Relaxed structures from a DFT study of F on O's site in amorphous In-Ga oxide (In:Ga = 1:5)

They can include metastable forms and reference structures, such as a clean host or a free molecule. Learned potentials proposed many of the starting structures, and made any amorphous part.

A periodic cell (FGa60In12O107, charge +1), relaxed in r2SCAN:
180
Lattice="13.0567 0 0 0 13.0567 0 0 0 13.0567" pbc="T T T"
Ga 11.4 1.098 0.047
O 5.181 10.668 0.021
O 12.479 10.277 0.179
O 12.601 2.486 0.263
Ga 9.631 5.311 0.373
In 1.027 11.578 0.417
O 1.773 0.501 0.589
O 6.076 5.599 0.601
In 7.151 10.399 0.6
Ga 6.314 1.299 0.803
Ga 12.204 4.18 0.818
O 4.591 0.437 0.892
O 12.829 7.445 0.915
O 9.848 8.691 0.933
Ga 2.332 4.037 1.211
O 3.377 5.494 1.275
Ga 9.598 11.899 1.538
O 10.805 0.3 1.575
O 0.663 4.827 1.563
Ga 2.959 8.77 1.554
Ga 3.049 1.045 1.756
O 10.686 4.478 1.815
O 8.681 6.213 1.835
O 4.53 7.863 1.849
O 2.252 10.398 1.774
In 11.655 9.234 1.851
O 7.849 11.995 2.134
Ga 6.888 5.579 2.225
O 7.291 9.029 2.232
O 3.078 2.766 2.329
Ga 8.836 7.998 2.332
Ga 0.487 6.586 2.364
O 6.65 1.51 2.575
O 2.035 7.563 2.628
O 10.701 10.975 2.642
O 0.289 11.845 2.609
O 7.707 4.027 2.824
Ga 3.386 6.338 2.924
Ga 5.796 8.332 3.112
Ga 11.745 12.582 3.128
Ga 1.158 10.376 3.304
O 5.145 4.486 3.416
O 13 8.96 3.412
O 2.691 0.326 3.457
In 9.605 4.488 3.544
Ga 7.114 12.949 3.482
O 6.591 6.725 3.639
O 10.106 8.073 3.621
O 12.667 1.275 3.663
Ga 6.368 3.043 3.663
O 2.328 4.944 3.686
O 5.483 12.156 3.763
Ga 3.476 3.521 4.149
O 12.956 6.209 4.062
O 4.91 9.351 4.314
Ga 4.268 0.325 4.418
Ga 1.278 1.135 4.416
O 9.791 2.599 4.522
O 4.051 6.955 4.519
O 4.804 2.075 4.596
O 2.269 10.237 4.692
O 10.757 12.95 4.685
Ga 0.862 4.563 4.817
Ga 11.454 1.891 4.932
O 1.867 2.789 4.973
O 12.18 3.819 5.028
Ga 5.353 5.696 4.952
Ga 12.933 7.834 5.04
O 7.657 0.61 5.094
Ga 10.009 8.732 5.301
Ga 5.147 10.89 5.276
O 6.976 3.336 5.44
Ga 3.309 8.576 5.357
O 9.596 5.33 5.479
Ga 8.442 2.212 5.699
O 9.186 10.335 5.66
O 1.567 7.849 5.805
O 11.77 9.135 5.765
O 1.06 0.046 5.918
O 4.304 4.341 5.851
Ga 10.042 11.951 6.028
O 4.199 12.496 5.987
O 6.743 11.024 6.157
Ga 11.322 4.965 6.253
Ga 5.241 2.846 6.429
O 6.435 6.246 6.356
In 2.27 11.437 6.429
O 8.789 7.901 6.531
O 3.884 9.981 6.535
O 1.604 4.947 6.556
Ga 8.277 6.066 6.605
O 12.085 6.618 6.589
O 11.601 1.445 6.746
Ga 7.829 9.637 6.934
In 6.901 12.917 6.984
Ga 2.011 6.663 7.137
O 3.721 7.326 7.152
O 3.678 2.21 7.327
O 8.926 12.758 7.329
Ga 0.162 0.756 7.365
Ga 2.362 3.496 7.444
Ga 12.141 10.023 7.368
O 8.995 2.424 7.482
O 11.124 11.53 7.52
O 6.353 1.845 7.595
Ga 5.493 7.286 7.576
O 6.228 8.95 7.645
O 0.857 10.306 7.574
O 0.913 2.415 7.861
O 11.331 4.21 7.88
Ga 10.775 2.517 8.087
O 8.156 4.982 8.152
Ga 12.133 7.008 8.415
In 4.581 10.199 8.432
O 2.989 12.032 8.434
Ga 7.546 3.14 8.474
F 5.671 4.111 8.521
O 11.423 8.739 8.534
O 8.803 10.152 8.517
O 5.636 12.227 8.528
In 4.075 0.699 8.714
O 0.936 6.725 8.694
Ga 9.523 11.85 8.819
O 0.368 12.895 8.911
O 2.593 4.272 9.265
O 5.693 6.921 9.353
Ga 9.762 8.839 9.396
In 1.511 10.975 9.486
O 11.686 1.789 9.572
Ga 0.288 2.625 9.569
O 10.928 6.379 9.668
O 3.049 9.576 9.736
O 8.258 7.803 9.767
Ga 5.436 5.254 9.972
Ga 1.452 5.552 10.04
In 8.767 5.799 10.023
O 8.001 12.339 10.11
O 4.495 2.114 10.23
O 7.558 2.337 10.225
O 5.778 10 10.239
Ga 6.33 11.742 10.202
O 9.863 3.91 10.296
O 0.029 4.33 10.261
O 10.421 12.336 10.341
Ga 12.177 12.845 10.265
O 1.632 1.943 10.636
Ga 6.6 8.301 10.641
O 12.868 11.048 10.592
Ga 11.405 4.889 10.654
Ga 3.158 3.255 10.897
O 7.003 4.968 10.867
O 0.036 8.186 11.095
O 10.352 9.259 11.112
O 5.156 12.855 11.111
Ga 6.051 1.582 11.173
O 4.314 4.748 11.302
Ga 8.983 2.785 11.427
Ga 12.134 9.653 11.501
In 3.871 9.525 11.628
O 1.882 6.046 11.728
O 5.117 7.849 11.709
Ga 8.93 12.761 11.651
O 12.713 0.297 12.032
O 9.872 1.312 12.084
O 9.181 6.499 12.068
O 7.586 9.011 12.134
O 2.711 11.389 12.077
Ga 9.269 8.314 12.284
O 7.275 0.609 12.443
Ga 1.07 1.707 12.406
O 11.338 5.005 12.488
Ga 0.915 7.459 12.46
Ga 6.725 4.326 12.566
Ga 4.272 12.212 12.646
O 5.821 2.711 12.725
O 2.373 3.112 12.68
In 4.122 6.393 12.692
O 8.513 3.832 12.902
O 2.612 8.277 12.868
O 9.006 11.416 12.921

A periodic cell (FGa60In12O107, charge +1), relaxed in HSE06:
180
Lattice="13.0567 0 0 0 13.0567 0 0 0 13.0567" pbc="T T T"
Ga 11.388 1.103 0.045
O 5.219 10.67 0.012
O 12.518 10.288 0.177
O 12.586 2.485 0.287
Ga 9.624 5.312 0.375
In 1.069 11.565 0.461
O 1.758 0.505 0.589
O 6.06 5.588 0.604
In 7.167 10.386 0.602
Ga 6.314 1.31 0.799
Ga 12.19 4.174 0.845
O 4.593 0.448 0.895
O 12.849 7.455 0.916
O 9.869 8.684 0.931
Ga 2.33 4.053 1.207
O 3.363 5.518 1.263
Ga 9.595 11.907 1.537
O 10.806 0.296 1.572
O 0.656 4.828 1.565
Ga 2.958 8.759 1.557
Ga 3.043 1.064 1.737
O 10.672 4.492 1.833
O 8.66 6.232 1.802
In 11.673 9.246 1.829
O 2.258 10.38 1.805
O 4.529 7.873 1.871
O 7.858 11.99 2.145
Ga 6.889 5.593 2.219
O 7.294 9.028 2.23
O 3.082 2.779 2.312
Ga 8.843 8.003 2.323
Ga 0.49 6.584 2.363
O 6.664 1.515 2.569
O 2.032 7.561 2.629
O 10.711 10.972 2.614
O 0.293 11.825 2.629
O 7.707 4.043 2.821
Ga 3.385 6.344 2.925
Ga 5.798 8.341 3.121
Ga 11.746 12.57 3.125
Ga 1.156 10.353 3.322
O 2.696 0.343 3.437
O 5.146 4.481 3.412
O 12.985 8.954 3.41
Ga 7.119 12.953 3.481
In 9.594 4.457 3.553
O 6.576 6.725 3.633
O 10.078 8.063 3.633
O 12.667 1.257 3.668
Ga 6.369 3.048 3.651
O 2.335 4.945 3.68
O 5.497 12.156 3.77
Ga 3.481 3.521 4.138
O 12.967 6.204 4.061
O 4.926 9.347 4.341
Ga 4.267 0.316 4.399
Ga 1.283 1.131 4.408
O 9.794 2.587 4.53
O 4.048 6.957 4.522
O 4.802 2.064 4.586
O 2.265 10.22 4.708
O 10.761 12.927 4.685
Ga 0.873 4.554 4.814
Ga 11.459 1.882 4.926
O 1.869 2.788 4.943
Ga 5.349 5.697 4.946
O 12.188 3.814 5.022
Ga 12.93 7.821 5.039
O 7.665 0.593 5.099
Ga 9.992 8.723 5.303
Ga 5.149 10.892 5.286
O 6.981 3.316 5.419
Ga 3.312 8.573 5.377
O 9.589 5.321 5.469
Ga 8.438 2.195 5.698
O 9.169 10.324 5.664
O 4.319 4.33 5.834
O 1.562 7.843 5.81
O 11.756 9.11 5.766
O 1.078 0.056 5.919
Ga 10.033 11.937 6.025
O 4.175 12.479 5.957
Ga 11.319 4.957 6.235
O 6.729 11.029 6.193
Ga 5.241 2.831 6.405
O 6.431 6.243 6.354
In 2.27 11.437 6.422
O 8.78 7.891 6.534
O 1.627 4.936 6.551
Ga 8.273 6.059 6.601
O 12.086 6.601 6.585
O 3.88 9.983 6.551
O 11.616 1.444 6.733
Ga 7.826 9.631 6.947
In 6.91 12.917 6.997
Ga 2.007 6.656 7.132
O 3.717 7.322 7.152
O 3.686 2.218 7.335
O 8.925 12.745 7.332
Ga 0.176 0.767 7.36
Ga 12.132 10.007 7.359
O 8.995 2.414 7.476
Ga 2.366 3.498 7.467
O 11.108 11.504 7.511
O 6.365 1.85 7.569
Ga 5.49 7.284 7.576
O 6.22 8.947 7.647
O 0.842 10.321 7.559
O 0.918 2.42 7.871
O 11.313 4.203 7.857
Ga 10.779 2.51 8.064
O 8.156 4.978 8.152
Ga 12.127 6.989 8.405
In 4.587 10.209 8.434
O 2.969 12.058 8.418
Ga 7.551 3.137 8.466
F 5.676 4.102 8.547
O 11.422 8.722 8.526
O 8.812 10.139 8.522
O 5.62 12.249 8.534
In 4.057 0.705 8.712
O 0.93 6.711 8.685
Ga 9.526 11.838 8.817
O 0.35 12.9 8.901
O 2.578 4.268 9.277
O 5.696 6.92 9.35
Ga 9.773 8.832 9.405
In 1.497 10.987 9.453
O 11.68 1.799 9.552
Ga 0.274 2.637 9.571
O 10.929 6.371 9.666
O 3.061 9.639 9.75
O 8.267 7.801 9.784
Ga 5.447 5.259 9.978
Ga 1.44 5.553 10.041
In 8.766 5.798 10.021
O 7.999 12.33 10.11
O 4.472 2.092 10.241
O 7.548 2.349 10.223
O 5.789 10.006 10.231
Ga 6.325 11.751 10.201
O 9.855 3.926 10.32
O 0.011 4.343 10.256
O 10.417 12.343 10.332
Ga 12.171 12.854 10.261
O 1.608 1.964 10.647
Ga 6.605 8.309 10.649
O 12.88 11.062 10.585
Ga 11.395 4.901 10.68
Ga 3.149 3.254 10.904
O 7.006 4.985 10.88
O 0.051 8.206 11.105
O 10.372 9.255 11.116
O 5.172 12.857 11.128
Ga 6.046 1.588 11.172
O 4.309 4.755 11.291
Ga 8.971 2.789 11.428
Ga 12.154 9.671 11.5
In 3.875 9.535 11.634
Ga 8.924 12.766 11.645
O 1.881 6.062 11.717
O 5.108 7.855 11.701
O 12.691 0.333 12.012
O 9.862 1.316 12.081
O 9.209 6.497 12.058
O 7.599 8.996 12.145
O 2.743 11.38 12.137
Ga 9.285 8.307 12.282
O 7.278 0.632 12.442
Ga 1.05 1.712 12.411
O 11.336 4.996 12.511
Ga 0.926 7.471 12.46
Ga 6.725 4.33 12.569
O 5.824 2.717 12.719
O 2.361 3.116 12.683
In 4.125 6.391 12.679
Ga 4.304 12.209 12.663
O 8.508 3.835 12.904
O 2.624 8.285 12.869
O 8.991 11.431 12.924

A periodic cell (FGa60In12O107, charge -1), relaxed in r2SCAN:
180
Lattice="13.0567 0 0 0 13.0567 0 0 0 13.0567" pbc="T T T"
Ga 11.297 1.164 0.095
O 5.103 10.621 0.097
O 12.364 10.316 0.19
O 12.516 2.528 0.384
Ga 9.487 5.289 0.364
O 5.956 5.619 0.413
In 0.95 11.56 0.422
O 1.719 0.485 0.606
O 9.869 8.627 0.695
In 7.122 10.541 0.667
Ga 6.316 1.2 0.856
O 12.893 7.509 0.949
O 4.54 0.407 0.972
Ga 12.059 4.222 0.974
Ga 2.203 4.082 1.279
O 3.278 5.534 1.272
O 10.803 0.325 1.643
Ga 3.046 8.732 1.632
Ga 9.653 11.892 1.559
O 0.552 4.894 1.68
O 8.53 6.287 1.735
Ga 2.978 1.067 1.783
In 11.598 9.191 1.82
O 2.222 10.333 1.768
O 10.491 4.491 1.91
O 4.608 7.8 1.943
Ga 6.737 5.68 2.065
Ga 8.831 8.056 2.109
O 7.914 11.969 2.195
O 7.325 9.122 2.295
O 2.9 2.775 2.379
O 7.47 4.03 2.402
Ga 0.552 6.728 2.429
O 6.84 1.457 2.556
O 0.294 11.86 2.625
O 10.737 10.982 2.704
O 2.173 7.561 2.808
Ga 3.535 6.254 2.998
Ga 5.874 8.374 3.167
Ga 11.768 12.626 3.169
O 10.175 8.279 3.336
Ga 1.115 10.351 3.274
O 5.04 4.62 3.406
O 13.023 8.893 3.394
O 2.717 0.286 3.474
Ga 6.353 3.053 3.55
Ga 7.224 12.955 3.548
In 9.212 4.406 3.572
O 6.598 6.71 3.615
O 12.777 1.325 3.688
O 2.375 4.904 3.783
O 5.591 12.178 3.85
O 12.995 6.302 4.109
Ga 3.568 3.495 4.232
O 4.843 9.447 4.211
O 4.861 2.097 4.273
Ga 4.335 0.362 4.392
Ga 1.347 1.07 4.478
O 9.899 2.678 4.59
O 10.817 0.019 4.71
O 4.106 6.952 4.689
O 2.2 10.235 4.69
Ga 0.871 4.799 4.844
Ga 11.547 1.969 4.934
Ga 9.974 9.232 4.87
O 7.431 3.618 4.954
Ga 5.504 5.674 4.989
O 12.344 3.853 5.111
Ga 3.228 8.635 5.137
O 7.741 0.658 5.155
O 2.071 2.652 5.175
Ga 12.928 7.879 5.164
Ga 5.096 10.894 5.326
O 9.682 5.521 5.356
O 9.125 10.735 5.436
Ga 8.46 2.32 5.723
O 8.535 8.312 5.741
O 11.689 9.237 5.662
O 4.513 4.306 5.927
O 1.652 7.809 5.901
O 4.121 12.466 5.933
O 1.036 13.039 5.954
Ga 9.992 12.205 6.104
Ga 11.322 5.045 6.178
O 6.607 11.055 6.323
O 6.689 6.135 6.36
Ga 8.544 6.582 6.395
O 3.831 9.856 6.522
In 2.272 11.396 6.495
O 1.71 4.945 6.567
O 12.181 6.657 6.584
O 11.614 1.461 6.743
Ga 7.767 9.684 6.801
Ga 2.204 3.207 7.026
In 6.783 13.046 6.953
Ga 2.153 6.631 7.258
Ga 12.031 10.054 7.316
Ga 0.082 0.656 7.393
O 6.507 2.145 7.375
O 9.17 2.356 7.481
Ga 5.101 3.484 7.511
O 0.771 10.288 7.53
O 11.069 11.592 7.53
O 8.78 12.737 7.476
O 3.676 2.247 7.551
O 6.246 8.748 7.606
Ga 5.767 6.986 7.702
O 3.869 7.191 7.739
O 11.319 4.323 7.828
O 0.861 2.313 7.852
Ga 10.929 2.596 8.104
O 9.117 6.878 8.108
F 7.821 4.469 8.262
O 8.88 9.959 8.298
Ga 12.175 6.983 8.441
In 4.304 9.305 8.431
O 11.491 8.725 8.472
O 2.889 11.959 8.5
Ga 7.764 2.659 8.622
O 5.659 12.761 8.629
O 0.976 6.671 8.734
In 3.792 0.658 8.935
Ga 9.395 11.671 8.868
O 0.284 12.826 8.931
Ga 9.714 8.483 9.14
O 6.135 6.488 9.406
O 2.276 4.052 9.478
In 1.338 10.915 9.484
O 11.797 1.861 9.59
Ga 0.467 2.728 9.61
Ga 5.405 4.762 9.666
O 11.099 6.505 9.839
O 2.779 9.424 9.807
In 8.395 5.856 9.905
Ga 6.125 11.699 10.045
Ga 1.332 5.498 10.13
O 5.548 9.956 10.124
O 9.738 3.94 10.226
O 8.171 7.992 10.204
O 7.908 11.865 10.233
O 7.651 1.887 10.299
O 4.482 2.098 10.313
O 10.29 12.461 10.286
Ga 12.079 12.936 10.28
O 12.94 4.321 10.399
O 1.638 1.785 10.717
O 6.962 4.426 10.711
Ga 11.247 4.938 10.722
O 12.753 11.131 10.672
Ga 6.507 8.428 10.853
O 10.299 9.209 10.921
Ga 3.106 3.228 10.992
O 0.141 8.385 11.136
O 4.998 12.753 11.133
Ga 5.985 1.405 11.227
O 4.327 4.683 11.226
Ga 8.939 2.809 11.426
O 4.905 7.82 11.501
Ga 11.988 9.68 11.484
Ga 8.841 12.705 11.628
In 3.724 9.542 11.653
O 1.839 6.085 11.771
O 9.016 6.396 11.986
Ga 9.131 8.276 12.043
O 12.595 0.368 12.069
O 2.638 11.37 12.124
O 9.752 1.306 12.158
O 7.426 9.007 12.386
O 7.134 0.343 12.499
Ga 0.965 1.714 12.468
Ga 6.607 4.235 12.499
Ga 0.92 7.542 12.479
O 11.205 4.972 12.577
In 4.004 6.302 12.555
O 2.239 3.155 12.73
Ga 4.207 12.17 12.73
O 5.809 2.572 12.755
O 8.413 3.791 12.896
O 2.642 8.239 12.964
O 9.054 11.419 12.957

A periodic cell (FGa60In12O107, charge -1), relaxed in HSE06:
180
Lattice="13.0567 0 0 0 13.0567 0 0 0 13.0567" pbc="T T T"
Ga 11.279 1.172 0.088
O 5.143 10.632 0.082
O 12.409 10.307 0.192
O 12.496 2.53 0.391
Ga 9.482 5.295 0.367
O 5.949 5.614 0.428
In 0.988 11.541 0.461
O 1.695 0.484 0.61
O 9.883 8.637 0.699
In 7.137 10.537 0.675
Ga 6.307 1.215 0.853
O 4.534 0.418 0.961
Ga 12.048 4.219 0.982
O 12.894 7.509 0.95
Ga 2.206 4.086 1.274
O 3.279 5.539 1.264
O 10.796 0.336 1.639
Ga 3.026 8.717 1.631
Ga 9.647 11.911 1.553
O 0.548 4.887 1.674
O 8.52 6.309 1.714
Ga 2.969 1.075 1.766
In 11.605 9.201 1.817
O 2.229 10.323 1.798
O 10.485 4.504 1.921
O 4.59 7.812 1.962
Ga 6.749 5.687 2.069
Ga 8.835 8.067 2.103
O 7.915 11.969 2.199
O 7.319 9.119 2.29
O 2.902 2.777 2.367
O 7.485 4.048 2.434
Ga 0.543 6.708 2.418
O 6.834 1.465 2.551
O 0.3 11.85 2.643
O 10.748 10.995 2.666
O 2.153 7.545 2.79
Ga 3.524 6.26 2.994
Ga 5.867 8.381 3.167
Ga 11.769 12.622 3.158
O 10.169 8.296 3.333
Ga 1.116 10.342 3.295
O 5.047 4.61 3.412
O 13.016 8.9 3.397
O 2.721 0.3 3.461
Ga 7.216 12.962 3.538
Ga 6.357 3.057 3.563
In 9.224 4.382 3.584
O 6.578 6.716 3.609
O 12.784 1.316 3.69
O 2.379 4.898 3.776
O 5.595 12.18 3.852
O 13.003 6.301 4.105
Ga 3.574 3.492 4.223
O 4.858 9.439 4.246
O 4.86 2.091 4.266
Ga 4.334 0.358 4.38
Ga 1.353 1.068 4.474
O 9.915 2.661 4.583
O 4.092 6.952 4.685
O 2.203 10.226 4.707
O 10.832 13.055 4.712
Ga 0.879 4.801 4.84
Ga 11.562 1.961 4.928
Ga 9.978 9.199 4.891
O 7.448 3.58 4.963
Ga 5.489 5.682 4.984
O 12.354 3.856 5.104
O 7.746 0.639 5.152
O 2.076 2.65 5.167
Ga 12.939 7.872 5.159
Ga 3.24 8.641 5.163
Ga 5.101 10.897 5.337
O 9.681 5.511 5.354
O 9.136 10.706 5.439
Ga 8.481 2.287 5.71
O 11.696 9.213 5.668
O 8.546 8.292 5.766
O 4.521 4.303 5.92
O 1.657 7.807 5.906
O 4.109 12.455 5.91
O 1.05 13.052 5.957
Ga 10.002 12.175 6.093
Ga 11.327 5.041 6.168
O 6.619 11.046 6.322
O 6.683 6.132 6.352
Ga 8.542 6.56 6.408
O 3.83 9.865 6.546
In 2.273 11.402 6.495
O 1.723 4.944 6.558
O 12.191 6.644 6.581
O 11.631 1.464 6.73
Ga 7.77 9.67 6.811
Ga 2.199 3.203 7.012
In 6.81 13.027 6.959
Ga 2.152 6.627 7.258
Ga 12.036 10.039 7.317
Ga 0.099 0.673 7.392
O 6.489 2.113 7.392
O 3.671 2.26 7.548
O 9.163 2.337 7.474
Ga 5.105 3.48 7.5
O 0.77 10.302 7.528
O 11.057 11.56 7.525
O 8.796 12.721 7.464
O 6.241 8.737 7.604
Ga 5.769 6.976 7.702
O 3.869 7.193 7.734
O 11.296 4.312 7.806
O 0.862 2.327 7.858
Ga 10.927 2.588 8.082
O 9.094 6.864 8.124
F 7.81 4.453 8.272
O 8.875 9.948 8.312
Ga 12.179 6.977 8.434
In 4.315 9.284 8.435
O 11.485 8.71 8.459
O 2.839 12.031 8.479
Ga 7.756 2.648 8.608
O 5.646 12.717 8.6
O 0.979 6.663 8.731
In 3.824 0.67 8.902
Ga 9.406 11.661 8.86
O 0.245 12.828 8.92
Ga 9.716 8.468 9.148
O 6.119 6.477 9.401
O 2.264 4.057 9.495
In 1.335 10.947 9.463
O 11.787 1.874 9.572
Ga 0.448 2.743 9.613
Ga 5.401 4.755 9.674
O 11.103 6.507 9.828
O 2.807 9.492 9.805
In 8.376 5.859 9.918
Ga 6.128 11.695 10.038
Ga 1.324 5.5 10.138
O 5.562 9.951 10.122
O 9.723 3.968 10.248
O 8.165 7.987 10.215
O 7.905 11.893 10.216
O 7.634 1.912 10.295
O 4.46 2.08 10.321
O 10.287 12.453 10.281
Ga 12.068 12.94 10.281
O 12.924 4.339 10.393
O 1.603 1.805 10.729
O 6.954 4.447 10.73
Ga 11.234 4.956 10.735
O 12.769 11.136 10.669
Ga 6.517 8.449 10.881
O 10.318 9.198 10.924
Ga 3.088 3.221 10.994
O 0.141 8.378 11.139
O 5.02 12.753 11.127
Ga 5.98 1.415 11.229
O 4.315 4.679 11.226
Ga 8.922 2.824 11.426
O 4.912 7.832 11.524
Ga 12.009 9.687 11.481
Ga 8.832 12.717 11.618
In 3.727 9.547 11.657
O 1.843 6.099 11.767
O 9.035 6.401 11.982
Ga 9.15 8.274 12.047
O 12.565 0.395 12.054
O 9.738 1.318 12.145
O 2.668 11.363 12.171
O 7.453 9.014 12.396
O 7.132 0.373 12.497
Ga 0.942 1.715 12.473
Ga 6.602 4.241 12.51
In 4.004 6.296 12.544
Ga 0.921 7.547 12.482
O 11.2 4.974 12.589
O 2.23 3.149 12.736
Ga 4.241 12.172 12.726
O 5.804 2.582 12.753
O 8.406 3.8 12.902
O 2.638 8.255 12.958
O 9.037 11.445 12.957

A periodic cell (Ga60In12O108), relaxed in r2SCAN:
180
Lattice="13.0567 0 0 0 13.0567 0 0 0 13.0567" pbc="T T T"
Ga 11.384 1.11 0.083
O 12.424 10.271 0.141
O 5.113 10.61 0.092
O 12.624 2.467 0.346
Ga 9.632 5.289 0.398
In 0.981 11.563 0.37
O 1.788 0.478 0.584
O 6.087 5.53 0.571
In 7.129 10.49 0.654
O 9.871 8.653 0.752
O 4.564 0.413 0.93
Ga 6.323 1.218 0.913
Ga 12.219 4.172 0.899
O 12.891 7.43 0.923
Ga 2.323 4.045 1.234
O 3.364 5.51 1.278
O 10.802 0.324 1.625
O 0.673 4.852 1.623
Ga 3.035 8.781 1.565
Ga 9.633 11.889 1.596
O 2.231 10.385 1.745
Ga 3.019 1.05 1.791
In 11.627 9.195 1.799
O 10.693 4.505 1.872
O 8.649 6.192 1.864
O 4.583 7.807 1.86
Ga 8.851 8.013 2.154
O 7.885 12.008 2.201
Ga 6.822 5.556 2.251
O 7.346 9.097 2.282
O 3.017 2.775 2.363
Ga 0.562 6.665 2.415
O 6.733 1.526 2.647
O 0.286 11.896 2.577
O 2.136 7.607 2.722
O 10.747 10.992 2.719
O 7.675 4.048 2.943
Ga 3.497 6.347 2.952
Ga 5.839 8.383 3.091
Ga 1.101 10.386 3.239
Ga 11.777 12.663 3.157
O 5.174 4.599 3.408
O 10.222 8.244 3.357
O 13.019 8.919 3.374
O 2.669 0.349 3.503
In 9.575 4.557 3.572
O 6.605 6.775 3.648
Ga 7.179 12.968 3.561
O 12.697 1.386 3.677
O 2.391 4.995 3.737
Ga 6.324 3.051 3.753
O 5.496 12.257 3.761
O 4.75 9.496 4.042
O 13.018 6.244 4.103
Ga 3.507 3.575 4.226
Ga 4.275 0.415 4.428
Ga 1.29 1.212 4.457
O 4.767 2.154 4.495
O 4.096 7.041 4.61
O 10.834 0.048 4.727
O 9.792 2.723 4.671
O 2.175 10.308 4.666
Ga 0.907 4.64 4.868
Ga 10.073 9.209 4.883
Ga 11.477 1.985 4.982
Ga 5.457 5.799 4.988
O 1.9 2.848 5.063
O 12.233 3.866 5.103
Ga 12.949 7.844 5.121
Ga 3.21 8.697 5.121
O 7.773 0.582 5.175
Ga 5.061 10.916 5.163
O 9.671 5.502 5.432
O 9.26 10.705 5.511
O 6.913 3.25 5.562
O 8.621 8.29 5.744
O 11.77 9.222 5.691
Ga 8.434 2.24 5.794
O 1.001 0.094 5.932
O 4.399 4.46 5.856
O 1.639 7.877 5.859
O 6.714 10.948 5.941
O 4.177 12.501 5.957
Ga 10.109 12.195 6.136
Ga 11.332 5.049 6.268
O 6.647 6.209 6.395
Ga 8.504 6.587 6.411
O 3.875 9.932 6.432
In 2.25 11.478 6.429
O 1.676 5.004 6.594
O 12.189 6.651 6.621
Ga 7.837 9.675 6.723
O 11.505 1.497 6.825
Ga 5.348 3.149 6.765
In 6.903 12.723 6.946
Ga 2.158 6.707 7.207
Ga 12.115 10.037 7.348
Ga 0.09 0.774 7.383
O 3.735 2.334 7.359
Ga 2.317 3.491 7.453
O 8.897 12.781 7.491
O 8.873 2.53 7.625
O 3.851 7.226 7.58
O 6.303 8.877 7.582
O 0.828 10.377 7.562
O 11.136 11.571 7.591
O 6.183 1.475 7.683
Ga 5.669 7.16 7.677
O 0.866 2.429 7.87
O 11.22 4.288 7.886
O 9.128 6.811 8.114
Ga 10.715 2.599 8.198
O 8.848 10.008 8.316
O 6.143 3.96 8.359
In 4.576 9.92 8.358
O 2.898 12.165 8.368
Ga 12.207 6.998 8.475
O 11.485 8.717 8.489
O 5.611 11.948 8.473
In 4.198 0.665 8.584
Ga 7.344 2.569 8.687
O 1.008 6.704 8.729
Ga 9.491 11.686 8.882
O 0.307 12.982 8.964
Ga 9.704 8.559 9.144
O 2.604 4.2 9.297
O 6.041 6.706 9.411
In 1.497 11.075 9.471
Ga 0.313 2.553 9.616
O 11.647 1.851 9.652
O 2.998 9.636 9.69
Ga 5.631 4.981 9.841
O 11.12 6.403 9.845
Ga 1.483 5.501 10.05
In 8.804 5.875 10.012
O 4.571 2.024 10.23
O 9.835 3.909 10.24
O 8.277 7.929 10.235
Ga 6.255 11.582 10.18
O 7.971 12.048 10.204
O 0.065 4.273 10.293
O 5.688 9.852 10.26
Ga 12.118 12.834 10.308
O 7.613 1.979 10.405
O 10.36 12.359 10.361
O 12.857 11.071 10.601
O 1.664 1.885 10.675
Ga 11.436 4.831 10.689
O 7.186 4.688 10.811
Ga 6.544 8.249 10.826
Ga 3.212 3.177 10.879
O 10.344 9.237 10.921
O 0.12 8.244 11.094
O 5.119 12.723 11.114
O 4.457 4.632 11.22
Ga 6.007 1.388 11.31
Ga 12.075 9.631 11.433
Ga 9.017 2.796 11.454
O 4.969 7.761 11.64
In 3.793 9.497 11.598
O 1.933 6.041 11.728
Ga 8.891 12.706 11.688
O 12.686 0.307 12.06
O 9.828 1.286 12.148
O 9.197 6.445 12.095
Ga 9.192 8.329 12.086
O 2.673 11.372 12.062
Ga 1.081 1.714 12.444
O 7.46 8.964 12.361
O 11.316 4.857 12.518
Ga 0.946 7.476 12.46
O 7.184 0.363 12.582
Ga 6.76 4.247 12.564
In 4.078 6.253 12.602
O 2.394 3.131 12.681
Ga 4.233 12.157 12.697
O 5.883 2.612 12.783
O 2.613 8.278 12.904
O 8.543 3.769 12.972
O 9.055 11.391 12.985
